Relaxed structures: CaAl2As2

In CaAl2As2, every As atom was replaced by P, Sb or Bi. Each began in the structure of CaAl2As2, and the atoms and the lattice relaxed within its symmetry.

CaAl2As2 (R-3m), relaxed in LDA (Quantum ESPRESSO):
{"group": "R-3m", "cell": {"a": 3.924, "c": 25.047}, "sites": [["Al", "6c", 0, 0, 0.4493], ["As", "6c", 0, 0, 0.259], ["Ca", "3a", 0, 0, 0]]}

CaAl2P2 (R-3m), relaxed in LDA (Quantum ESPRESSO):
{"group": "R-3m", "cell": {"a": 3.788, "c": 24.635}, "sites": [["Al", "6c", 0, 0, 0.4483], ["Ca", "3a", 0, 0, 0], ["P", "6c", 0, 0, 0.259]]}

CaAl2Sb2 (R-3m), held on the lattice of CaAl2As2, relaxed in r2SCAN (VASP):
{"group": "R-3m", "cell": {"a": 3.977, "c": 25.502}, "sites": [["Al", "6c", 0, 0, 0.4526], ["Ca", "3a", 0, 0, 0], ["Sb", "6c", 0, 0, 0.2583]]}

CaAl2Sb2 (R-3m), held on the lattice of CaAl2As2, relaxed in PBEsol (VASP):
{"group": "R-3m", "cell": {"a": 3.962, "c": 25.368}, "sites": [["Al", "6c", 0, 0, 0.4523], ["Ca", "3a", 0, 0, 0], ["Sb", "6c", 0, 0, 0.2594]]}
